Relaxed structures from a DFT study of an adlayer of atomic N on Sc/Si-terminated ScSi(010) (axes c < a < b)

They can include metastable forms and reference structures, such as a clean host or a free molecule. Learned potentials proposed many of the starting structures, and made any amorphous part.

A slab (N16Sc32Si32), relaxed in rev-vdW-DF2 with the first 32 atoms held:
80
Lattice="10.8048 0 0 -0.896 10.7675 0 0 0 22.5" pbc="T T F"
Sc 0.619 0.673 6
Sc 6.022 0.673 6
Sc 3.096 3.365 6
Sc 8.499 3.365 6
Sc 0.171 6.057 6
Sc 5.574 6.057 6
Sc 2.648 8.749 6
Sc 8.051 8.749 6
Si 3.321 0.673 6.562
Si 8.723 0.673 6.562
Si 0.395 3.365 6.562
Si 5.798 3.365 6.562
Si 2.873 6.057 6.562
Si 8.275 6.057 6.562
Si -0.053 8.749 6.562
Si 5.35 8.749 6.562
Si 4.559 2.019 8.182
Si 9.961 2.019 8.182
Si 1.634 4.711 8.182
Si 7.036 4.711 8.182
Si 4.111 7.403 8.182
Si 9.514 7.403 8.182
Si 1.186 10.095 8.182
Si 6.588 10.095 8.182
Sc 1.858 2.019 8.744
Sc 7.26 2.019 8.744
Sc 4.335 4.711 8.744
Sc 9.738 4.711 8.744
Sc 1.41 7.403 8.744
Sc 6.812 7.403 8.744
Sc 3.887 10.095 8.744
Sc 9.289 10.095 8.744
Sc 4.152 7.541 10.902
Sc 1.579 4.612 11.016
Sc 9.698 6.915 11.12
Sc 1.085 10.013 11.093
Sc 6.423 10.212 11.081
Sc 9.96 1.572 11.198
Sc 7.012 4.751 11.184
Si 1.833 1.936 11.291
Sc 4.527 2.194 11.285
Si 1.525 7.367 11.323
Si 9.067 9.517 11.329
Si 9.732 4.244 11.364
Si 7.101 7.64 11.41
Si 3.752 10.18 11.426
Si 7.255 2.082 11.457
Si 4.248 4.997 11.476
N 4.412 6.371 12.841
Si 1.006 0.838 13.24
Si 0.694 6.145 13.159
Si 2.63 3.14 13.256
N 9.842 6.57 13.345
Si 6.236 0.808 13.361
N 10.165 1.292 13.399
N 0.903 10.068 13.444
N 6.73 4.664 13.518
Si 2.072 8.704 13.536
N 6.391 10.108 13.475
N 4.257 2.63 13.554
Si 7.865 3.268 13.586
N 1.659 4.658 13.638
Si 7.407 8.629 13.625
Sc 4.821 8.694 13.615
Sc -0.584 8.582 13.806
Sc -0.061 3.29 13.897
Sc 3.625 0.536 14.025
Si 5.645 5.939 14.029
N 1.816 1.964 14.294
N 1.356 7.323 14.316
Sc 8.367 5.854 14.435
N 6.537 7.348 14.449
Sc 8.782 0.4 14.54
N 7.11 1.933 14.493
Sc 3.024 5.989 14.564
N 3.252 9.325 14.609
N 9.033 3.94 14.697
N 8.59 9.221 14.728
Sc 5.476 3.374 14.927
N 4.741 5.236 15.325

A slab (N17Sc32Si32), relaxed in rev-vdW-DF2 with the first 32 atoms held:
81
Lattice="10.8048 0 0 -0.896 10.7675 0 0 0 22.5" pbc="T T F"
Sc 0.619 0.673 6
Sc 6.022 0.673 6
Sc 3.096 3.365 6
Sc 8.499 3.365 6
Sc 0.171 6.057 6
Sc 5.574 6.057 6
Sc 2.648 8.749 6
Sc 8.051 8.749 6
Si 3.321 0.673 6.562
Si 8.723 0.673 6.562
Si 0.395 3.365 6.562
Si 5.798 3.365 6.562
Si 2.873 6.057 6.562
Si 8.275 6.057 6.562
Si -0.053 8.749 6.562
Si 5.35 8.749 6.562
Si 4.559 2.019 8.182
Si 9.961 2.019 8.182
Si 1.634 4.711 8.182
Si 7.036 4.711 8.182
Si 4.111 7.403 8.182
Si 9.514 7.403 8.182
Si 1.186 10.095 8.182
Si 6.588 10.095 8.182
Sc 1.858 2.019 8.744
Sc 7.26 2.019 8.744
Sc 4.335 4.711 8.744
Sc 9.738 4.711 8.744
Sc 1.41 7.403 8.744
Sc 6.812 7.403 8.744
Sc 3.887 10.095 8.744
Sc 9.289 10.095 8.744
Sc 1.634 4.721 10.863
Sc 4.582 1.861 11.013
Sc 9.596 7.443 11.044
Sc 9.88 2.018 11.06
Sc 7.073 4.782 11.084
Sc 1.056 10.105 11.212
Si 1.726 2.042 11.344
Si 4.394 4.619 11.335
Sc 4.254 7.247 11.295
Si 6.922 7.552 11.344
Si 7.226 2.126 11.421
Si 9.741 4.653 11.42
Si 9.067 10.106 11.368
Si 1.572 7.4 11.548
Si 3.687 9.877 11.495
Sc 6.298 10.213 11.459
N 8.006 8.852 12.116
N 10.157 0.576 12.66
Si 3.019 3.336 12.761
Si 0.189 5.982 12.843
N 4.315 2.055 13.13
N 9.626 7.168 13.328
Si 6.388 6.467 13.407
Si 7.73 3.263 13.455
N 1.051 10.204 13.48
N 7.072 4.883 13.606
N 6.146 10.432 13.606
Si 5.709 0.905 13.65
N 4.712 6.511 13.714
Si 2.666 9.621 13.688
Si 8.46 8.411 13.786
Si 0.434 0.131 13.987
Sc 5.156 3.853 14.036
Sc 2.698 6.05 14.029
Sc 0.552 3.399 14.125
Sc 8.591 0.9 14.188
N 9.23 3.266 14.287
Sc 0.441 8.221 14.32
Sc 5.07 8.69 14.341
N 6.644 2.235 14.396
N 2.958 3.761 14.483
Sc 9.045 5.418 14.473
N 0.461 5.588 14.545
N 7.111 7.615 14.503
N 2.554 8.132 14.539
N 3.684 10.683 14.631
Sc 2.923 1.431 14.689
N 9.398 9.577 14.656
N 0.877 1.483 14.912

A slab (N17Sc32Si32), relaxed in rev-vdW-DF2 with the first 32 atoms held:
81
Lattice="10.8048 0 0 -0.896 10.7675 0 0 0 22.5" pbc="T T F"
Sc 0.619 0.673 6
Sc 6.022 0.673 6
Sc 3.096 3.365 6
Sc 8.499 3.365 6
Sc 0.171 6.057 6
Sc 5.574 6.057 6
Sc 2.648 8.749 6
Sc 8.051 8.749 6
Si 3.321 0.673 6.562
Si 8.723 0.673 6.562
Si 0.395 3.365 6.562
Si 5.798 3.365 6.562
Si 2.873 6.057 6.562
Si 8.275 6.057 6.562
Si -0.053 8.749 6.562
Si 5.35 8.749 6.562
Si 4.559 2.019 8.182
Si 9.961 2.019 8.182
Si 1.634 4.711 8.182
Si 7.036 4.711 8.182
Si 4.111 7.403 8.182
Si 9.514 7.403 8.182
Si 1.186 10.095 8.182
Si 6.588 10.095 8.182
Sc 1.858 2.019 8.744
Sc 7.26 2.019 8.744
Sc 4.335 4.711 8.744
Sc 9.738 4.711 8.744
Sc 1.41 7.403 8.744
Sc 6.812 7.403 8.744
Sc 3.887 10.095 8.744
Sc 9.289 10.095 8.744
Sc 1.559 4.93 10.79
Sc 9.639 7.498 10.996
Sc 4.523 1.778 11.091
Sc 9.953 2.045 11.087
Sc 7.132 4.717 11.107
Si 4.461 4.423 11.267
Si 6.973 7.459 11.334
Si 8.951 10.101 11.29
Si 1.82 2.163 11.389
Sc 4.382 7.009 11.358
Sc 6.19 10.046 11.359
Sc 0.834 10.267 11.395
Si 7.331 2.065 11.456
Si 9.768 4.746 11.486
Si 1.739 7.591 11.489
Si 3.428 9.504 11.573
N 7.972 8.829 12.113
N 10.335 0.483 12.566
Si 2.713 3.824 12.689
Si 0.305 6.128 12.875
N 4.671 1.704 13.094
N 9.823 7.368 13.289
Si 6.371 6.363 13.385
N 6.025 10.299 13.522
Si 7.744 3.165 13.59
N 6.972 4.748 13.618
N 4.703 6.568 13.663
N 1.018 10.104 13.663
Sc 5.112 3.594 13.823
Si 8.493 8.413 13.761
Si 2.639 9.558 13.904
Sc 8.561 0.664 14.008
Si 5.764 0.758 14.018
Si 0.411 0.11 14.058
Sc 8.947 5.534 14.203
Sc 2.722 6.109 14.153
Sc 2.871 1.458 14.292
N 9.28 3.408 14.258
Sc 5.03 8.588 14.346
Sc 0.496 3.49 14.356
N 3.041 3.689 14.405
N 7.256 7.426 14.45
N 6.831 2.043 14.584
N 0.511 5.76 14.612
Sc 0.437 8.129 14.691
N 9.206 9.679 14.708
N 2.533 8.078 14.765
N 0.855 1.528 14.864
N 3.67 10.579 14.871

A slab (N17Sc32Si32), relaxed in rev-vdW-DF2 with the first 32 atoms held:
81
Lattice="10.8048 0 0 -0.896 10.7675 0 0 0 22.5" pbc="T T F"
Sc 0.619 0.673 6
Sc 6.022 0.673 6
Sc 3.096 3.365 6
Sc 8.499 3.365 6
Sc 0.171 6.057 6
Sc 5.574 6.057 6
Sc 2.648 8.749 6
Sc 8.051 8.749 6
Si 3.321 0.673 6.562
Si 8.723 0.673 6.562
Si 0.395 3.365 6.562
Si 5.798 3.365 6.562
Si 2.873 6.057 6.562
Si 8.275 6.057 6.562
Si -0.053 8.749 6.562
Si 5.35 8.749 6.562
Si 4.559 2.019 8.182
Si 9.961 2.019 8.182
Si 1.634 4.711 8.182
Si 7.036 4.711 8.182
Si 4.111 7.403 8.182
Si 9.514 7.403 8.182
Si 1.186 10.095 8.182
Si 6.588 10.095 8.182
Sc 1.858 2.019 8.744
Sc 7.26 2.019 8.744
Sc 4.335 4.711 8.744
Sc 9.738 4.711 8.744
Sc 1.41 7.403 8.744
Sc 6.812 7.403 8.744
Sc 3.887 10.095 8.744
Sc 9.289 10.095 8.744
Sc 9.992 2.021 10.884
Sc 4.581 2.229 10.93
Sc 6.378 10.09 10.87
Sc 1.202 9.952 11.012
Sc 7.201 4.848 11.053
Sc 9.499 7.373 11.236
Si 7.3 2.02 11.287
Si 4.542 4.949 11.252
Si 1.944 1.948 11.374
Sc 1.936 4.626 11.419
Si 8.952 10.009 11.39
Si 10.033 4.674 11.51
Si 6.772 7.504 11.498
Sc 4.053 7.629 11.549
Si 1.423 7.252 11.601
Si 3.834 10.332 11.615
N 7.709 8.942 12.291
N 9.944 0.593 12.553
Si 8.609 3.299 12.856
Si 0.762 0.837 13.024
Si 6.005 1.153 13.007
N 7.293 4.47 13.132
N 0.754 10.108 13.118
Si 4.166 4.015 13.33
N 9.543 7.453 13.417
Si 2.168 9.094 13.53
N 4.883 2.427 13.624
N 2.478 4.158 13.678
Si 5.727 6.552 13.779
Si 0.308 6.943 13.796
N 4.295 7.568 13.765
Sc 3.147 1.183 13.945
Si 8.228 8.432 13.974
Sc 0.479 3.553 14.197
Sc 8.789 5.643 14.18
N 6.882 0.616 14.384
Sc 8.961 0.814 14.434
Sc 2.813 6.172 14.378
Sc 4.869 9.534 14.35
N 8.967 3.016 14.547
N 5.029 5.063 14.478
Sc 6.566 3.381 14.639
N 7.121 7.216 14.568
N 3.016 10.193 14.645
N 0.982 1.338 14.687
N 0.108 5.493 14.681
N 1.378 7.995 14.675
N 8.82 9.683 14.985
Sc 0.024 9.861 15.103

A slab (N17Sc32Si32), relaxed in rev-vdW-DF2 with the first 32 atoms held:
81
Lattice="10.8048 0 0 -0.896 10.7675 0 0 0 22.5" pbc="T T F"
Sc 0.619 0.673 6
Sc 6.022 0.673 6
Sc 3.096 3.365 6
Sc 8.499 3.365 6
Sc 0.171 6.057 6
Sc 5.574 6.057 6
Sc 2.648 8.749 6
Sc 8.051 8.749 6
Si 3.321 0.673 6.562
Si 8.723 0.673 6.562
Si 0.395 3.365 6.562
Si 5.798 3.365 6.562
Si 2.873 6.057 6.562
Si 8.275 6.057 6.562
Si -0.053 8.749 6.562
Si 5.35 8.749 6.562
Si 4.559 2.019 8.182
Si 9.961 2.019 8.182
Si 1.634 4.711 8.182
Si 7.036 4.711 8.182
Si 4.111 7.403 8.182
Si 9.514 7.403 8.182
Si 1.186 10.095 8.182
Si 6.588 10.095 8.182
Sc 1.858 2.019 8.744
Sc 7.26 2.019 8.744
Sc 4.335 4.711 8.744
Sc 9.738 4.711 8.744
Sc 1.41 7.403 8.744
Sc 6.812 7.403 8.744
Sc 3.887 10.095 8.744
Sc 9.289 10.095 8.744
Sc 1.672 4.7 10.842
Sc 4.201 7.451 10.947
Sc 4.606 1.993 11.044
Sc 9.925 1.955 11.094
Sc 9.565 7.393 11.062
Sc 6.393 10.129 11.079
Sc 7.084 4.733 11.16
Sc 1.15 10.079 11.204
Si 1.776 2.022 11.362
Si 7.284 2.021 11.428
Si 9.773 4.584 11.395
Si 4.393 4.859 11.419
Si 3.806 10.037 11.428
Si 9.081 10.03 11.398
Si 1.615 7.402 11.458
Si 6.866 7.485 11.487
N 7.943 8.845 12.165
N 10.251 0.495 12.652
Si 2.983 3.455 12.779
Si 0.367 5.865 12.799
N 4.298 2.244 13.043
N 9.872 7.096 13.058
Si 7.815 3.176 13.465
N 1.192 10.153 13.529
N 7.099 4.756 13.562
Si 6.389 6.345 13.587
Si 2.836 9.546 13.55
Si 6.284 0.505 13.802
Si 0.525 0.002 13.955
Sc 2.827 5.956 14.042
Si 7.947 8.939 13.988
Sc 5.191 3.771 14.149
Sc 9.021 5.667 14.247
Sc 0.438 8.102 14.222
N 9.327 3.258 14.287
N 6.664 10.136 14.279
Sc 2.974 1.333 14.391
N 6.828 2.068 14.421
Sc 0.648 3.469 14.364
N 4.89 6.192 14.396
N 2.815 8.069 14.429
N 2.879 3.72 14.54
N 7.392 7.392 14.548
N 3.888 10.615 14.473
Sc 9.107 1.158 14.556
N 0.56 5.699 14.573
N 9.487 9.475 14.639
Sc 4.942 8.336 14.714
N 0.765 1.418 14.879

A slab (N18Sc32Si32), relaxed in rev-vdW-DF2 with the first 32 atoms held:
82
Lattice="10.8048 0 0 -0.896 10.7675 0 0 0 22.5" pbc="T T F"
Sc 0.619 0.673 6
Sc 6.022 0.673 6
Sc 3.096 3.365 6
Sc 8.499 3.365 6
Sc 0.171 6.057 6
Sc 5.574 6.057 6
Sc 2.648 8.749 6
Sc 8.051 8.749 6
Si 3.321 0.673 6.562
Si 8.723 0.673 6.562
Si 0.395 3.365 6.562
Si 5.798 3.365 6.562
Si 2.873 6.057 6.562
Si 8.275 6.057 6.562
Si -0.053 8.749 6.562
Si 5.35 8.749 6.562
Si 4.559 2.019 8.182
Si 9.961 2.019 8.182
Si 1.634 4.711 8.182
Si 7.036 4.711 8.182
Si 4.111 7.403 8.182
Si 9.514 7.403 8.182
Si 1.186 10.095 8.182
Si 6.588 10.095 8.182
Sc 1.858 2.019 8.744
Sc 7.26 2.019 8.744
Sc 4.335 4.711 8.744
Sc 9.738 4.711 8.744
Sc 1.41 7.403 8.744
Sc 6.812 7.403 8.744
Sc 3.887 10.095 8.744
Sc 9.289 10.095 8.744
Sc 9.928 1.942 10.902
Sc 1.772 4.531 10.864
Sc 7.099 4.862 11.042
Sc 4.522 2.053 11.158
Sc 1.084 9.943 11.196
Si 1.804 1.871 11.335
Si 4.459 4.767 11.283
Sc 9.564 7.295 11.334
Si 6.893 7.564 11.344
Si 7.217 2.226 11.419
Sc 4.157 7.419 11.433
Si 9.052 10.093 11.391
Si 1.479 7.25 11.525
Si 3.667 10.096 11.492
Sc 6.287 10.309 11.455
Si 9.758 4.55 11.561
N 7.905 8.903 12.111
N 10.088 0.643 12.667
Si 0.646 5.594 13.024
N 1.832 4.292 13.083
Si 3.547 4.015 13.293
N 9.404 7.283 13.407
N 0.902 10.024 13.398
N 4.356 2.486 13.471
Si 7.564 3.296 13.499
Si 6.19 6.488 13.471
N 4.549 7.06 13.475
Si 5.702 0.914 13.569
Sc 0.203 2.881 13.611
N 6.124 10.422 13.573
Si 2.542 9.475 13.704
Si 8.245 8.484 13.842
N 6.808 4.873 13.929
Si 0.334 0.029 13.972
Sc 2.79 1.239 14.03
Sc 8.549 0.873 14.25
N 9.093 3.245 14.287
Sc 9.117 5.438 14.291
N 3.573 10.71 14.435
N 6.716 2.065 14.498
Sc 2.746 6.34 14.492
N 6.891 7.699 14.546
Sc 0.227 8.078 14.457
Sc 5.052 8.846 14.468
N 0.443 5.961 14.716
N 9.152 9.678 14.721
N 0.894 1.403 14.796
N 3.857 4.665 14.888
N 2.393 8.282 14.893
Sc 5.46 3.609 15.146

A slab (N18Sc32Si32), relaxed in rev-vdW-DF2 with the first 32 atoms held:
82
Lattice="10.8048 0 0 -0.896 10.7675 0 0 0 22.5" pbc="T T F"
Sc 0.619 0.673 6
Sc 6.022 0.673 6
Sc 3.096 3.365 6
Sc 8.499 3.365 6
Sc 0.171 6.057 6
Sc 5.574 6.057 6
Sc 2.648 8.749 6
Sc 8.051 8.749 6
Si 3.321 0.673 6.562
Si 8.723 0.673 6.562
Si 0.395 3.365 6.562
Si 5.798 3.365 6.562
Si 2.873 6.057 6.562
Si 8.275 6.057 6.562
Si -0.053 8.749 6.562
Si 5.35 8.749 6.562
Si 4.559 2.019 8.182
Si 9.961 2.019 8.182
Si 1.634 4.711 8.182
Si 7.036 4.711 8.182
Si 4.111 7.403 8.182
Si 9.514 7.403 8.182
Si 1.186 10.095 8.182
Si 6.588 10.095 8.182
Sc 1.858 2.019 8.744
Sc 7.26 2.019 8.744
Sc 4.335 4.711 8.744
Sc 9.738 4.711 8.744
Sc 1.41 7.403 8.744
Sc 6.812 7.403 8.744
Sc 3.887 10.095 8.744
Sc 9.289 10.095 8.744
Sc 1.686 4.602 10.949
Sc 7.048 4.82 11.03
Sc 9.951 1.96 11.072
Sc 4.509 2.091 11.23
Sc 9.642 7.302 11.152
Sc 1.12 10.017 11.215
Si 1.833 1.927 11.334
Si 4.39 4.806 11.316
Sc 4.224 7.485 11.297
Si 6.968 7.496 11.295
Si 9.065 10.027 11.318
Si 7.23 2.17 11.384
Sc 6.34 10.234 11.415
Si 9.712 4.617 11.525
Si 1.575 7.308 11.505
Si 3.711 10.148 11.47
N 7.974 8.807 12.072
N 10.123 0.47 12.611
N 1.706 4.5 13.125
Si 0.414 5.819 13.06
Si 3.375 3.989 13.285
N 9.697 7.317 13.28
Si 6.206 6.427 13.363
N 4.684 7.237 13.449
N 0.942 10.015 13.416
N 4.226 2.488 13.497
Si 7.475 3.22 13.454
Si 5.761 0.72 13.559
N 6.246 10.33 13.577
Si 2.536 9.347 13.737
N 6.68 4.77 13.835
Si 8.422 8.422 13.757
Sc 2.756 1.161 14.008
Si -0.541 10.758 13.962
Sc 8.808 5.567 14.142
Sc 2.877 6.412 14.084
Sc 8.635 0.934 14.184
N 9.026 3.211 14.207
Sc 0.242 3.388 14.33
N 6.661 1.982 14.452
N 7.175 7.449 14.465
N 3.63 10.546 14.454
Sc 5.319 8.823 14.556
N 0.83 1.44 14.762
N 3.784 4.727 14.831
N 0.057 5.675 14.83
Sc 0.198 7.926 14.819
N 9.226 9.597 14.752
N 2.249 8.144 14.919
Sc 5.318 3.542 15.062

A slab (N18Sc32Si32), relaxed in rev-vdW-DF2 with the first 32 atoms held:
82
Lattice="10.8048 0 0 -0.896 10.7675 0 0 0 22.5" pbc="T T F"
Sc 0.619 0.673 6
Sc 6.022 0.673 6
Sc 3.096 3.365 6
Sc 8.499 3.365 6
Sc 0.171 6.057 6
Sc 5.574 6.057 6
Sc 2.648 8.749 6
Sc 8.051 8.749 6
Si 3.321 0.673 6.562
Si 8.723 0.673 6.562
Si 0.395 3.365 6.562
Si 5.798 3.365 6.562
Si 2.873 6.057 6.562
Si 8.275 6.057 6.562
Si -0.053 8.749 6.562
Si 5.35 8.749 6.562
Si 4.559 2.019 8.182
Si 9.961 2.019 8.182
Si 1.634 4.711 8.182
Si 7.036 4.711 8.182
Si 4.111 7.403 8.182
Si 9.514 7.403 8.182
Si 1.186 10.095 8.182
Si 6.588 10.095 8.182
Sc 1.858 2.019 8.744
Sc 7.26 2.019 8.744
Sc 4.335 4.711 8.744
Sc 9.738 4.711 8.744
Sc 1.41 7.403 8.744
Sc 6.812 7.403 8.744
Sc 3.887 10.095 8.744
Sc 9.289 10.095 8.744
Sc 1.627 4.614 10.94
Sc 9.95 1.908 10.998
Sc 4.637 1.986 11.03
Sc 7.019 4.832 11.029
Sc 9.566 7.375 11.056
Sc 1.127 10.046 11.186
Si 1.911 1.962 11.321
Si 4.367 4.741 11.261
Si 6.927 7.524 11.331
Si 9.063 10.03 11.34
Si 7.29 2.176 11.423
Sc 4.237 7.397 11.362
Si 9.677 4.543 11.482
Si 1.59 7.329 11.468
Si 3.738 10.041 11.576
Sc 6.348 10.266 11.592
N 7.995 8.794 12.103
N 10.062 0.521 12.621
N 1.808 3.129 12.728
Si 0.244 5.955 12.853
Si 3.399 3.79 13.103
N 9.778 7.152 13.115
N 4.393 2.385 13.331
Si 6.17 6.453 13.392
Si 5.539 1.047 13.538
Si 7.501 3.3 13.468
N 4.58 7.053 13.519
N 0.898 10.128 13.455
Si 2.525 9.552 13.714
N 6.61 4.793 13.834
Si 7.863 8.884 13.908
N 6.567 10.102 13.901
Si 0.269 0.045 13.975
Sc 2.593 1.349 14.025
Sc 8.741 5.671 14.137
Sc 0.258 3.472 14.233
Sc 2.698 6.327 14.196
Sc 8.649 1.089 14.31
N 9.009 3.378 14.293
Sc 0.198 8.172 14.428
N 6.685 2.032 14.492
N 7.206 7.38 14.47
Sc 4.959 8.868 14.459
N 3.593 10.735 14.481
N 0.523 5.632 14.552
N 3.474 4.417 14.707
N 9.275 9.526 14.71
N 0.642 1.476 14.819
N 2.37 8.254 14.802
Sc 5.27 3.578 14.992
